Relaxed structures from a DFT study of the aqueous equilibrium [Fe(C2H3N3)(H2O)5]²⁺ ⇌ [Fe(C2H2N3)(H2O)5]⁺ + H⁺; ligand, in any protonation state: 1,2,4-triazole

They can include metastable forms and fragments. Learned potentials proposed many of the starting structures.

A dissolved species (2 C, 1 Fe, 13 H, 3 N and 5 O atoms, charge +2, quintet), relaxed in B3LYP-D4 in a continuum of water:
24
pbc="F F F"
Fe 0.167 -0.472 0.72
C -0.267 1.208 -3.085
N -0.75 2.297 -2.427
C -0.693 2 -1.109
N -0.201 0.787 -0.97
N 0.07 0.284 -2.219
H -0.183 1.138 -4.168
H -1.007 2.664 -0.307
O 0.738 -1.801 2.329
O 0.83 -1.926 -0.774
O -0.618 0.922 2.172
O -1.801 -1.353 0.611
O 2.139 0.391 0.903
H -1.088 3.166 -2.843
H 0.441 -1.579 3.226
H 0.551 -2.748 2.22
H 1.746 -2.243 -0.732
H 0.75 -1.416 -1.613
H -0.663 0.633 3.097
H -1.476 1.336 1.986
H -1.886 -2.088 -0.018
H -2.184 -1.677 1.443
H 2.628 0.566 0.082
H 2.757 -0.089 1.477

A dissolved species (2 C, 1 Fe, 11 H, 3 N and 4 O atoms, charge +2, quintet), relaxed in B3LYP-D4 in a continuum of water:
21
pbc="F F F"
Fe 0.679 0.692 0.27
C -1.459 -2.776 -0.461
N -2.284 -1.962 -1.178
C -1.779 -0.716 -1.072
N -0.693 -0.767 -0.325
N -0.489 -2.069 0.064
H -1.603 -3.849 -0.354
H -2.205 0.174 -1.53
O 2.389 1.063 -0.834
O 0.275 1.606 2.091
O 1.701 -0.93 1.264
O -0.348 2.281 -0.708
H 2.532 1.94 -1.227
H 1.832 -0.88 2.224
H -0.109 3.2 -0.506
H 0.787 1.406 2.891
H 3.25 0.759 -0.5
H -0.485 2.243 -1.668
H -3.121 -2.238 -1.694
H 0.006 2.537 2.151
H 1.125 -1.711 1.098

A dissolved species (2 C, 1 Fe, 13 H, 3 N and 5 O atoms, charge +2, quintet), relaxed in B3LYP-D4 in a continuum of water:
24
pbc="F F F"
Fe 0.367 -0.833 -0.184
C -0.686 3.098 0.875
N -1.79 2.9 0.107
C -1.693 1.64 -0.381
N -0.583 1.097 0.07
N 0.056 2.017 0.864
H -0.471 4.021 1.41
H -2.421 1.168 -1.036
O 1.896 0.04 1.065
O -1.217 -1.527 -1.448
O 1.471 -2.68 -0.266
O 1.352 -0.167 -1.996
O -0.746 -1.633 1.497
H 1.455 -3.251 0.519
H 1.513 0.924 1.291
H 2.135 -0.646 -2.314
H -0.404 -2.415 1.961
H -0.98 -1.765 -2.359
H -1.019 -1.013 2.192
H 2.079 -0.405 1.908
H -2.543 3.567 -0.068
H 1.578 0.775 -2.056
H -1.749 -2.266 -1.109
H 2.4 -2.647 -0.544

A dissolved species (2 C, 1 Fe, 13 H, 3 N and 5 O atoms, charge +2, quintet), relaxed in B3LYP-D4 in a continuum of water:
24
pbc="F F F"
Fe -0.689 0.166 -0.12
C 2.315 0.576 0.733
N 1.391 -0.23 0.129
C 2.089 -1.297 -0.259
N 3.361 -1.123 0.103
N 3.528 0.06 0.735
H 2.076 1.544 1.17
H 1.711 -2.174 -0.782
O -0.918 0.744 1.976
O -0.339 2.24 -0.614
O -2.804 0.576 -0.377
O -0.561 -0.403 -2.215
O -1.199 -1.891 0.333
H 4.147 -1.757 -0.047
H -1.263 0.064 2.577
H -0.137 1.11 2.421
H -0.471 2.9 0.086
H -0.777 2.603 -1.401
H -3.4 -0.125 -0.066
H -3.137 1.395 0.025
H -1.353 -0.811 -2.602
H -0.287 0.281 -2.846
H -1.412 -2.121 1.251
H -1.872 -2.328 -0.212

A dissolved species (2 C, 1 Fe, 13 H, 3 N and 5 O atoms, charge +2, quintet), relaxed in B3LYP-D4 in a continuum of water:
24
pbc="F F F"
Fe -0.297 -0.255 -0.841
C 0.456 0.739 3.178
N 1.601 1.308 2.715
C 1.61 1.107 1.375
N 0.522 0.448 1.039
N -0.209 0.213 2.177
H 0.157 0.731 4.224
H 2.394 1.443 0.701
O -1.941 -0.883 0.411
O -1.283 -1.031 -2.593
O 0.736 -2.15 -0.664
O 1.391 0.488 -1.93
O -1.223 1.674 -1.212
H 2.312 1.79 3.265
H -2.15 -1.831 0.417
H -1.622 -0.66 1.321
H -2.172 -0.704 -2.802
H -1.327 -1.995 -2.698
H 0.377 -2.926 -1.125
H 0.969 -2.458 0.226
H 1.215 1.198 -2.57
H 1.932 -0.166 -2.401
H -1.44 2.209 -0.433
H -2.008 1.709 -1.781

A dissolved species (2 C, 1 Fe, 13 H, 3 N and 5 O atoms, charge +2, quintet), relaxed in B3LYP-D4 in a continuum of water:
24
pbc="F F F"
Fe 0.211 0.856 -0.284
C -1.268 -2.984 0.593
N -0.4 -2.966 1.639
C 0.245 -1.776 1.577
N -0.209 -1.103 0.542
N -1.165 -1.864 -0.082
H -1.937 -3.812 0.368
H 1.01 -1.446 2.276
O 1.799 0.06 -1.527
O 1.697 1.242 1.21
O 0.473 2.756 -1.259
O -1.343 0.312 -1.683
O -1.215 1.783 1.059
H -0.261 -3.7 2.335
H -1.56 -0.616 -1.418
H 1.74 -0.871 -1.795
H 2.06 0.548 -2.324
H 2.616 1.294 0.899
H 1.561 2.023 1.771
H -0.291 3.351 -1.325
H 0.892 2.772 -2.135
H -1.093 0.279 -2.62
H -1.613 2.629 0.802
H -1.949 1.233 1.379

A dissolved species with 12 outer waters (2 C, 1 Fe, 37 H, 3 N and 17 O atoms, charge +2, quintet), relaxed in B3LYP-D4 in a continuum of water:
60
pbc="F F F"
Fe 0.652 0.203 -0.385
C 3.363 -1.346 0.142
N 2.714 -0.401 -0.599
C 3.598 -0.049 -1.529
N 4.716 -0.755 -1.34
N 4.588 -1.588 -0.283
H 2.917 -1.854 0.995
H 3.461 0.686 -2.319
O 0.873 0.037 1.75
O 1.08 2.319 -0.335
O -1.514 0.488 -0.305
O 0.521 0.421 -2.531
O 0.171 -1.987 -0.449
H 5.58 -0.719 -1.883
H 0.683 -0.881 2.06
H 0.39 0.649 2.352
H 0.73 2.868 0.409
H 0.77 2.758 -1.157
H -1.93 -0.24 -0.829
H -1.914 0.429 0.605
H 0.102 -0.263 -3.101
H 0.229 1.306 -2.836
H 0.176 -2.34 0.478
H -0.742 -2.106 -0.791
O -0.499 -1.749 -3.858
H -0.57 -1.849 -4.819
H 0.246 -2.332 -3.562
O -2.238 -1.708 -1.765
H -1.785 -1.774 -2.639
H -3.041 -2.246 -1.82
O 1.726 -4.473 3.463
H 2.493 -4.104 3.928
H 2.105 -5.116 2.843
O -2.278 4.744 0.542
H -3.033 4.68 1.146
H -2.438 4.055 -0.15
O -2.554 0.371 2.178
H -1.917 0.94 2.681
H -3.421 0.793 2.271
O 0.214 -2.559 2.175
H 0.741 -3.244 2.647
H -0.699 -2.56 2.554
O -2.464 2.817 -1.386
H -3.308 2.646 -1.83
H -2.178 1.951 -0.998
O 1.543 -3.029 -2.593
H 1.55 -3.997 -2.561
H 1.152 -2.744 -1.733
O 0.007 3.867 1.656
H -0.833 4.253 1.282
H 0.543 4.62 1.95
O -0.557 1.806 3.278
H -0.387 1.968 4.217
H -0.353 2.649 2.795
O -2.338 -2.236 3.083
H -2.484 -1.313 2.765
H -2.993 -2.772 2.609
O -0.113 3.084 -2.719
H -0.012 3.797 -3.367
H -1.04 3.13 -2.381

A dissolved species with 12 outer waters (2 C, 1 Fe, 37 H, 3 N and 17 O atoms, charge +2, quintet), relaxed in B3LYP-D4 in a continuum of water:
60
pbc="F F F"
Fe 0.479 0.432 0.196
C 0.499 2.412 -3.529
N -0.395 3.246 -2.941
C -0.519 2.813 -1.666
N 0.258 1.766 -1.484
N 0.907 1.507 -2.667
H 0.824 2.497 -4.565
H -1.165 3.265 -0.916
O 0.902 -0.977 1.842
O 1.265 -0.995 -1.323
O -0.388 1.883 1.59
O -1.476 -0.379 0.003
O 2.462 1.283 0.509
H -0.888 4.056 -3.382
H 0.432 -0.656 2.648
H 0.561 -1.894 1.675
H 2.202 -1.281 -1.163
H 1.295 -0.452 -2.135
H -0.463 1.485 2.485
H 0.224 2.652 1.673
H -1.443 -1.257 -0.446
H -1.968 -0.527 0.855
H 2.966 1.342 -0.347
H 3.008 0.692 1.078
O -2.753 -0.827 2.347
H -3.68 -0.503 2.441
H -2.773 -1.807 2.491
O 3.873 -1.481 -0.842
H 4.313 -2.319 -1.049
H 3.933 -1.366 0.136
O 3.718 1.161 -1.889
H 2.866 1.182 -2.372
H 3.898 0.211 -1.735
O -1.748 5.402 -4.049
H -2.405 5.142 -4.715
H -1.181 6.046 -4.504
O -2.479 -3.514 2.724
H -3.11 -4.076 2.251
H -1.632 -3.594 2.22
O 1.628 3.744 1.454
H 2.062 4.016 2.277
H 2.122 2.948 1.152
O -0.121 -3.445 1.323
H -0.374 -3.344 0.368
H 0.488 -4.197 1.363
O -1.831 -4.224 -3.264
H -2.179 -3.669 -3.98
H -1.185 -4.803 -3.699
O -0.816 -2.758 -1.17
H -0.005 -2.277 -1.447
H -1.144 -3.272 -1.946
O -5.345 0.08 2.613
H -5.468 0.631 3.403
H -5.625 0.648 1.877
O 3.604 -0.834 1.81
H 4.105 -0.96 2.63
H 2.658 -1.037 2.012
O -0.692 0.184 3.719
H -0.753 0.184 4.685
H -1.546 -0.187 3.369

A dissolved species (2 C, 1 Fe, 12 H, 3 N and 5 O atoms, charge +1, quintet), relaxed in B3LYP-D4 in a continuum of water:
23
pbc="F F F"
Fe 0.351 0.251 0.566
C -1.823 -0.872 -2.757
N -1.749 -2.151 -2.317
C -1.052 -2.021 -1.176
N -0.715 -0.751 -0.925
N -1.218 -0.003 -1.954
H -2.327 -0.572 -3.677
H -0.778 -2.843 -0.514
O 1.394 1.406 2.076
O 0.693 -1.524 1.79
O 2.275 -0.015 -0.406
O -1.456 0.66 1.702
O -0.015 2.036 -0.708
H 1.819 2.234 1.799
H 2.048 0.952 2.632
H 1.403 -1.488 2.451
H 0.827 -2.357 1.31
H 2.9 0.724 -0.319
H 2.224 -0.2 -1.358
H -1.4 1.412 2.313
H -2.255 0.813 1.172
H -0.587 1.573 -1.382
H -0.562 2.735 -0.319

A dissolved species (2 C, 1 Fe, 10 H, 3 N and 4 O atoms, charge +1, quintet), relaxed in B3LYP-D4 in a continuum of water:
20
pbc="F F F"
Fe 1.112 -0.245 -0.509
C -1.237 -0.378 1.617
N -2.238 0.414 2.062
C -2.189 1.549 1.313
N -1.208 1.465 0.449
N -0.606 0.244 0.641
H -1.003 -1.364 2.012
H -2.873 2.388 1.431
O 2.848 0.136 0.19
O 0.652 -1.044 -2.424
O 1.097 -2.353 0.146
O 0.646 1.716 -1.529
H -2.897 0.201 2.812
H 3.164 1.04 0.054
H 0.915 -1.952 -2.643
H 0.838 -0.506 -3.21
H 0.281 -2.729 0.511
H 1.404 -3.002 -0.507
H 1.364 2.366 -1.474
H -0.07 2.052 -0.942

A dissolved species (2 C, 1 Fe, 8 H, 3 N and 3 O atoms, charge +1, quintet), relaxed in B3LYP-D4 in a continuum of water:
17
pbc="F F F"
Fe 0.007 -0.678 -1.004
C 0.072 1.061 1.536
N 0.739 0.282 0.681
C 2.019 0.261 1.166
N 2.164 0.979 2.259
N 0.924 1.474 2.474
H -0.982 1.327 1.496
H 2.832 -0.291 0.696
O 0.957 -1.745 -2.226
O -1.168 0.859 -1.865
O -1.754 -1.563 -0.223
H -2.537 -1.617 -0.794
H -0.746 1.499 -2.461
H 0.447 -2.132 -2.953
H 0.729 2.081 3.271
H -2.012 0.621 -2.282
H -1.692 -2.42 0.229

A dissolved species (2 C, 1 Fe, 12 H, 3 N and 5 O atoms, charge +1, quintet), relaxed in B3LYP-D4 in a continuum of water:
23
pbc="F F F"
Fe 0.291 0.259 0.611
C -1.829 -0.823 -2.761
N -1.843 -2.093 -2.29
C -1.164 -1.978 -1.137
N -0.756 -0.726 -0.906
N -1.189 0.027 -1.964
H -2.293 -0.514 -3.699
H -0.955 -2.8 -0.451
O 1.355 1.393 2.124
O 0.602 -1.501 1.868
O 2.207 -0.07 -0.37
O -1.498 0.715 1.742
O -0.078 2.062 -0.637
H 1.78 2.222 1.853
H 2.008 0.931 2.674
H 1.47 -1.598 2.292
H 0.417 -2.362 1.459
H 2.882 0.607 -0.2
H 2.164 -0.156 -1.337
H -1.448 1.492 2.322
H -2.302 0.837 1.211
H 0.705 2.491 -1.013
H -0.527 1.585 -1.39

A dissolved species (2 C, 1 Fe, 12 H, 3 N and 5 O atoms, charge +1, quintet), relaxed in B3LYP-D4 in a continuum of water:
23
pbc="F F F"
Fe -0.47 -0.627 0.028
C 2.075 2.566 0.679
N 2.399 2.506 -0.635
C 1.632 1.495 -1.074
N 0.883 0.965 -0.101
N 1.17 1.661 1.04
H 2.505 3.28 1.382
H 1.604 1.13 -2.102
O -1.819 -2.266 0.464
O -0.393 -1.161 -2.075
O 1.061 -2.154 0.401
O -2.257 0.569 -0.372
O -0.515 -0.062 2.176
H -2.761 -2.059 0.353
H -1.675 -3.091 -0.027
H -1.078 -0.796 -2.657
H 0.448 -1.006 -2.534
H 1.891 -2.001 -0.079
H 1.32 -2.25 1.332
H -2.224 1.145 -1.153
H -2.537 1.145 0.358
H -1.362 0.292 2.488
H 0.103 0.719 2.109

A dissolved species (2 C, 1 Fe, 12 H, 3 N and 5 O atoms, charge +1, quintet), relaxed in B3LYP-D4 in a continuum of water:
23
pbc="F F F"
Fe -0.009 -0.682 -0.771
C 0.008 2.16 2.401
N -1.19 1.608 2.727
C -1.419 0.634 1.812
N -0.41 0.595 0.97
N 0.494 1.559 1.34
H 0.475 2.976 2.95
H -2.3 -0.004 1.791
O 1.158 -2.112 0.488
O -1.661 -1.715 -0.774
O 0.971 -1.574 -2.573
O -0.809 0.881 -2.153
O 1.878 0.542 -0.753
H -1.623 -2.536 -0.265
H -1.165 0.561 -2.997
H 1.906 -2.547 0.047
H 2 1.084 -1.548
H 0.358 -1.763 -3.301
H 1.698 1.178 -0.018
H 1.423 -2.415 -2.404
H -1.515 1.427 -1.772
H 1.532 -1.731 1.299
H -1.797 1.873 3.504

A dissolved species (2 C, 1 Fe, 10 H, 3 N and 4 O atoms, charge +1, quintet), relaxed in B3LYP-D4 in a continuum of water:
20
pbc="F F F"
Fe 0.189 -0.446 -1.092
C 0.75 1.436 1.428
N 0.564 1.423 2.769
C -0.127 0.283 3.046
N -0.353 -0.376 1.936
N 0.202 0.355 0.913
H 1.272 2.217 0.88
H -0.435 -0.015 4.046
O 2.02 -0.891 -1.423
O -0.618 -1.194 -2.999
O -0.588 1.426 -1.792
O -1.224 -1.822 -0.197
H 0.88 2.127 3.436
H -1.118 -1.697 0.775
H 2.632 -0.659 -0.709
H -0.271 -0.777 -3.804
H -0.521 -2.149 -3.146
H -0.91 2.081 -1.153
H -1.209 1.45 -2.538
H -1.135 -2.771 -0.375

A dissolved species with 12 outer waters (2 C, 1 Fe, 36 H, 3 N and 17 O atoms, charge +1, quintet), relaxed in B3LYP-D4 in a continuum of water:
59
pbc="F F F"
Fe 0.258 -0.352 0.195
C -1.93 -1.202 -3.249
N -1.719 -2.506 -2.976
C -1.026 -2.462 -1.821
N -0.82 -1.215 -1.406
N -1.407 -0.388 -2.332
H -2.473 -0.838 -4.122
H -0.667 -3.336 -1.279
O 1.33 0.702 1.808
O 0.764 -2.279 1.08
O 2.109 -0.358 -0.941
O -1.519 -0.174 1.435
O -0.249 1.61 -0.774
H 2.167 1.1 1.474
H 1.561 0.063 2.521
H 1.148 -2.143 1.974
H 1.457 -2.726 0.539
H 2.738 0.317 -0.593
H 1.916 -0.118 -1.893
H -1.42 0.661 1.96
H -2.315 -0.024 0.868
H -0.719 1.256 -1.563
H -0.928 2.153 -0.29
O -1.401 0.945 5.27
H -0.667 0.97 5.903
H -1.391 0.031 4.902
O 1.401 0.196 -3.459
H 0.434 0.208 -3.343
H 1.651 1.127 -3.681
O -1.294 -1.455 3.897
H -1.797 -2.264 4.073
H -1.515 -1.184 2.977
O 2.233 2.776 -3.892
H 1.636 3.314 -4.434
H 2.095 3.091 -2.965
O -2.198 2.965 0.54
H -2.834 2.251 0.327
H -1.871 2.752 1.44
O 1.423 -1.374 3.592
H 0.485 -1.464 3.886
H 1.979 -1.698 4.316
O -3.429 0.566 -0.371
H -2.923 0.348 -1.182
H -4.312 0.187 -0.498
O 1.831 3.3 -1.227
H 1.034 2.729 -1.076
H 1.575 4.191 -0.941
O 2.664 -3.051 -0.738
H 3.556 -3.246 -0.414
H 2.653 -2.08 -0.903
O 3.392 1.705 0.319
H 4.32 1.951 0.45
H 2.971 2.43 -0.207
O -0.868 2.092 2.829
H 0.036 1.794 2.586
H -1.02 1.779 3.754
O -2.514 -4.709 -4.426
H -3.349 -5.001 -4.032
H -2.242 -3.912 -3.886

A dissolved species with 12 outer waters (2 C, 1 Fe, 36 H, 3 N and 17 O atoms, charge +1, quintet), relaxed in B3LYP-D4 in a continuum of water:
59
pbc="F F F"
Fe -0.011 0.166 -0.411
C 0.579 2.289 3.245
N -0.771 2.407 3.235
C -1.191 1.746 2.13
N -0.151 1.246 1.496
N 0.975 1.589 2.204
H 1.225 2.71 4.013
H -2.23 1.647 1.826
O 1.062 -1.529 0.53
O -1.774 -0.78 -0.301
O 0.724 -0.557 -2.352
O -0.866 1.811 -1.652
O 1.996 1.223 -0.455
H -1.721 -1.587 0.236
H -1.175 1.405 -2.496
H 1.464 -2.067 -0.198
H 1.942 1.987 -1.084
H 0.056 -0.462 -3.063
H 2.086 1.615 0.434
H 1.014 -1.495 -2.306
H -1.649 2.287 -1.264
H 1.775 -1.293 1.169
H -1.367 2.904 3.935
O 0.298 -5.106 -0.68
H -0.202 -4.561 -0.026
H -0.373 -5.446 -1.291
O -3.075 -1.382 -2.499
H -2.565 -1.203 -1.642
H -2.913 -2.315 -2.704
O 2.893 -0.494 2.287
H 2.328 0.314 2.354
H 2.981 -0.838 3.188
O 1.422 3.174 -2.242
H 1.431 4.078 -1.893
H 0.502 2.844 -2.092
O -1.451 0.268 -3.842
H -2.138 -0.361 -3.488
H -1.701 0.478 -4.753
O -3.059 2.984 -0.599
H -3.433 2.16 -0.187
H -2.85 3.567 0.145
O 1.763 -2.98 -1.657
H 2.743 -3.091 -1.621
H 1.335 -3.83 -1.398
O -2.317 3.725 5.135
H -3.077 3.205 5.439
H -2.701 4.558 4.818
O 4.286 -0.392 -0.161
H 4.023 -0.53 0.772
H 3.547 0.161 -0.495
O 4.473 -2.846 -1.357
H 4.996 -2.744 -2.166
H 4.438 -1.941 -0.953
O -3.871 0.619 0.427
H -4.634 0.236 -0.031
H -3.079 0.048 0.159
O -0.891 -3.338 1.095
H -0.976 -3.595 2.026
H -0.148 -2.688 1.063
